Relaxed structures: P4/mmm TiAl(101) on P63/mmc Mg(0001)

8 cells of TiAl(101) on 13 of Mg(0001), with [010] along [7-5-20]; the film is strained by +0.9% and −0.6% in the plane and +0.0% along its normal. The learned potential PET-MAD placed the film on the substrate, for up to three pairs of terminations. DFT then relaxed up to 6 Å on each side of the interface, with the rest of the substrate held and the rest of the film rigid, and the same atoms of each slab alone.

The interface (40 Al, 65 Mg and 40 Ti atoms), relaxed in r2SCAN+rVV10:
145
Lattice="-3.1418 10.8834 0 -7.8544 -8.1625 0 0 0 35.84" pbc="T T F"
Mg -7.854 -4.534 6.839
Mg -4.713 -4.534 6.839
Mg -9.425 -1.814 6.839
Mg -6.283 -1.814 6.839
Mg -3.142 -1.814 6.839
Mg -7.854 0.907 6.839
Mg -4.713 0.907 6.839
Mg -1.571 0.907 6.839
Mg -9.425 3.628 6.839
Mg -6.283 3.628 6.839
Mg -3.142 3.628 6.839
Mg -4.713 6.349 6.839
Mg -3.142 9.07 6.839
Mg -7.853 -6.35 9.455
Mg -6.282 -3.629 9.455
Mg -7.853 -0.908 9.455
Mg -4.711 -0.908 9.455
Mg -1.57 -0.908 9.455
Mg -9.424 1.813 9.455
Mg -6.282 1.813 9.455
Mg -3.14 1.813 9.455
Mg -7.853 4.534 9.455
Mg -4.711 4.534 9.455
Mg -1.57 4.534 9.455
Mg -6.282 7.254 9.455
Mg -3.14 7.254 9.455
Mg -7.854 -4.535 12.052
Mg -4.713 -4.535 12.052
Mg -9.425 -1.814 12.052
Mg -6.284 -1.814 12.052
Mg -3.142 -1.814 12.052
Mg -7.854 0.907 12.052
Mg -4.713 0.907 12.052
Mg -1.571 0.907 12.052
Mg -9.425 3.628 12.052
Mg -6.284 3.628 12.052
Mg -3.142 3.628 12.052
Mg -4.713 6.349 12.052
Mg -3.142 9.069 12.052
Mg -7.862 -6.364 14.596
Mg -7.848 -0.9 14.64
Mg -4.704 -0.861 14.609
Mg -1.545 -0.924 14.641
Mg -9.441 1.811 14.617
Mg -3.142 1.799 14.634
Mg -6.335 1.858 14.621
Mg -4.724 4.524 14.638
Mg -1.572 4.472 14.6
Mg -7.898 4.592 14.643
Mg -3.126 7.193 14.631
Mg -6.264 7.29 14.621
Mg -6.288 -3.587 14.656
Mg -9.295 -2.045 17.141
Mg -7.734 -4.672 17.201
Mg -4.626 -4.42 17.194
Mg -6.115 -1.745 17.228
Mg -3.106 -1.652 17.207
Mg -8.002 0.835 17.239
Mg -1.538 0.923 17.207
Mg -4.79 1.159 17.163
Mg -9.54 3.512 17.205
Mg -6.417 3.77 17.179
Mg -3.155 8.906 17.169
Mg -3.111 3.639 17.26
Mg -4.726 6.33 17.251
Al -6.009 -4.507 19.706
Al -2.005 -0.49 19.716
Al -2.788 2.192 19.703
Al -8.22 3.662 19.702
Al -3.597 5.075 19.723
Al -4.391 7.774 19.718
Ti -7.878 -6.541 19.757
Ti -8.78 -3.791 19.765
Ti -4.043 -2.547 19.782
Ti -9.492 -0.964 19.772
Ti -4.756 0.118 19.81
Ti -10.168 1.694 19.77
Ti -5.444 2.917 19.769
Ti -6.314 5.664 19.758
Al -6.82 -1.793 19.853
Al -7.455 0.946 19.873
Al -7.504 -4.95 22.035
Ti -5.545 -2.924 22.047
Ti -1.602 1.137 22.016
Al -4.33 1.818 22.045
Ti -7.09 2.551 22.039
Al -9.826 3.224 22.045
Ti -2.411 3.861 22.015
Al -5.123 4.569 22.032
Ti -7.905 5.261 22.003
Ti -3.171 6.608 22.029
Al -5.905 7.28 22.034
Ti -3.932 9.323 22.029
Al -8.298 -2.233 22.054
Al -3.539 -0.908 22.052
Ti -6.304 -0.2 22.08
Al -9.042 0.504 22.065
Ti -6.238 -6.07 24.348
Al -4.275 -4.03 24.348
Ti -7.024 -3.349 24.348
Ti -2.311 -1.989 24.348
Al -5.06 -1.309 24.348
Ti -7.809 -0.628 24.348
Al -0.348 0.052 24.348
Ti -3.097 0.732 24.348
Al -5.846 1.412 24.348
Ti -8.595 2.092 24.348
Al -1.133 2.773 24.348
Ti -3.882 3.453 24.348
Al -6.631 4.133 24.348
Al -1.918 5.493 24.348
Ti -4.668 6.174 24.348
Al -2.704 8.214 24.348
Ti -7.773 -6.511 26.633
Ti -8.559 -3.79 26.633
Ti -3.846 -2.429 26.633
Ti -9.344 -1.069 26.633
Ti -4.631 0.292 26.633
Ti -10.13 1.652 26.633
Ti -5.417 3.012 26.633
Ti -6.202 5.733 26.633
Al -5.81 -4.468 26.658
Al -6.595 -1.748 26.658
Al -1.882 -0.387 26.658
Al -7.38 0.973 26.658
Al -2.668 2.334 26.658
Al -8.166 3.694 26.658
Al -3.453 5.055 26.658
Al -4.239 7.775 26.658
Ti -5.381 -2.873 28.906
Ti -6.166 -0.152 28.906
Ti -1.454 1.208 28.906
Ti -6.952 2.569 28.906
Ti -2.239 3.929 28.906
Ti -7.737 5.29 28.906
Ti -3.025 6.65 28.906
Ti -3.81 9.371 28.906
Al -7.326 -4.908 29.033
Al -8.111 -2.187 29.033
Al -3.399 -0.826 29.033
Al -8.897 0.534 29.033
Al -4.184 1.895 29.033
Al -9.682 3.255 29.033
Al -4.97 4.615 29.033
Al -5.755 7.336 29.033

The strained slab of P4/mmm TiAl(101) alone (40 Al and 40 Ti atoms), relaxed in r2SCAN+rVV10:
80
Lattice="-3.1418 10.8834 0 -7.8544 -8.1625 0 0 0 22.4" pbc="T T F"
Al -5.976 -4.516 6.54
Al -6.762 -1.795 6.54
Al -2.049 -0.435 6.539
Al -7.546 0.926 6.539
Al -2.834 2.286 6.54
Al -8.332 3.647 6.539
Al -3.619 5.008 6.539
Al -4.405 7.728 6.54
Ti -7.926 -6.551 6.658
Ti -8.711 -3.83 6.658
Ti -3.999 -2.47 6.658
Ti -9.497 -1.109 6.658
Ti -4.784 0.251 6.658
Ti -10.282 1.612 6.658
Ti -5.569 2.972 6.658
Ti -6.355 5.693 6.658
Al -7.469 -4.944 8.888
Ti -5.513 -2.906 8.898
Al -8.254 -2.223 8.888
Al -3.541 -0.863 8.888
Ti -6.298 -0.185 8.898
Al -9.039 0.498 8.888
Ti -1.585 1.175 8.898
Al -4.327 1.858 8.888
Ti -7.083 2.536 8.898
Al -9.825 3.219 8.888
Ti -2.371 3.896 8.898
Al -5.112 4.579 8.888
Ti -7.869 5.256 8.898
Ti -3.156 6.617 8.898
Al -5.898 7.3 8.888
Ti -3.942 9.337 8.898
Ti -6.243 -6.059 11.199
Al -4.279 -4.019 11.199
Ti -7.028 -3.339 11.199
Ti -2.315 -1.978 11.199
Al -5.064 -1.298 11.199
Ti -7.814 -0.618 11.199
Al -0.352 0.062 11.199
Ti -3.101 0.743 11.199
Al -5.85 1.423 11.199
Ti -8.599 2.103 11.199
Al -1.137 2.783 11.199
Ti -3.886 3.463 11.199
Al -6.635 4.144 11.199
Al -1.923 5.504 11.199
Ti -4.672 6.184 11.199
Al -2.708 8.225 11.199
Ti -7.777 -6.5 13.484
Al -5.814 -4.458 13.509
Ti -8.563 -3.779 13.484
Ti -3.85 -2.419 13.484
Al -6.599 -1.737 13.509
Ti -9.348 -1.058 13.484
Al -1.887 -0.376 13.509
Ti -4.636 0.302 13.484
Al -7.385 0.984 13.509
Ti -10.134 1.663 13.484
Al -2.672 2.344 13.509
Ti -5.421 3.023 13.484
Al -8.17 3.705 13.509
Al -3.457 5.065 13.509
Ti -6.207 5.744 13.484
Al -4.243 7.786 13.509
Ti -5.385 -2.862 15.757
Ti -6.171 -0.141 15.757
Ti -1.458 1.219 15.757
Ti -6.956 2.58 15.757
Ti -2.243 3.94 15.757
Ti -7.741 5.3 15.757
Ti -3.029 6.661 15.757
Ti -3.814 9.382 15.757
Al -7.33 -4.897 15.884
Al -8.116 -2.176 15.884
Al -3.403 -0.816 15.884
Al -8.901 0.545 15.884
Al -4.189 1.905 15.884
Al -9.687 3.266 15.884
Al -4.974 4.626 15.884
Al -5.759 7.347 15.884
